Relaxed crystal structures

MgCr2TiO6 (R3), relaxed in r2SCAN+U:
{"group": "R3", "cell": {"a": 5.03, "c": 13.646}, "sites": [["Cr", "3a", 0, 0, 0.158], ["Cr", "3a", 0, 0, 0.6598], ["Mg", "3a", 0, 0, 0.3644], ["Ti", "3a", 0, 0, 0.8615], ["O", "9b", 0.3127, 0.0017, 0.2533], ["O", "9b", 0.6978, 0.9862, 0.7572]]}

NiCr2TiO6 (R3), relaxed in r2SCAN+U:
{"group": "R3", "cell": {"a": 5.011, "c": 13.674}, "sites": [["Cr", "3a", 0, 0, 0.158], ["Cr", "3a", 0, 0, 0.6612], ["Ni", "3a", 0, 0, 0.3609], ["Ti", "3a", 0, 0, 0.8621], ["O", "9b", 0.3136, 0.0013, 0.2537], ["O", "9b", 0.6972, 0.9889, 0.7578]]}

CdCr2TiO6 (R3), relaxed in r2SCAN+U:
{"group": "R3", "cell": {"a": 5.159, "c": 13.792}, "sites": [["Cr", "3a", 0, 0, 0.158], ["Cr", "3a", 0, 0, 0.654], ["Cd", "3a", 0, 0, 0.3776], ["Ti", "3a", 0, 0, 0.8579], ["O", "9b", 0.3189, -0.0081, 0.2439], ["O", "9b", 0.6936, 0.9458, 0.753]]}

ZnCr2TiO6 (R3), relaxed in r2SCAN+U:
{"group": "R3", "cell": {"a": 5.045, "c": 13.644}, "sites": [["Cr", "3a", 0, 0, 0.158], ["Cr", "3a", 0, 0, 0.6568], ["Zn", "3a", 0, 0, 0.374], ["Ti", "3a", 0, 0, 0.8606], ["O", "9b", 0.3151, -0.0012, 0.2492], ["O", "9b", 0.6964, 0.9813, 0.7545]]}

BeCr2TiO6 (R3), relaxed in r2SCAN+U:
{"group": "R3", "cell": {"a": 4.87, "c": 13.94}, "sites": [["Cr", "3a", 0, 0, 0.158], ["Cr", "3a", 0, 0, 0.6567], ["Be", "3a", 0, 0, 0.4106], ["Ti", "3a", 0, 0, 0.858], ["O", "9b", 0.3189, -0.0059, 0.2447], ["O", "9b", 0.6943, 0.0204, 0.7517]]}

La2NiTiO6 (R-3), relaxed in r2SCAN+U:
{"group": "R-3", "cell": {"a": 5.596, "c": 13.395}, "sites": [["Ni", "3a", 0, 0, 0], ["Ti", "3b", 0, 0, 0.5], ["La", "6c", 0, 0, 0.2493], ["O", "18f", 0.5658, -0.0107, 0.2488]]}
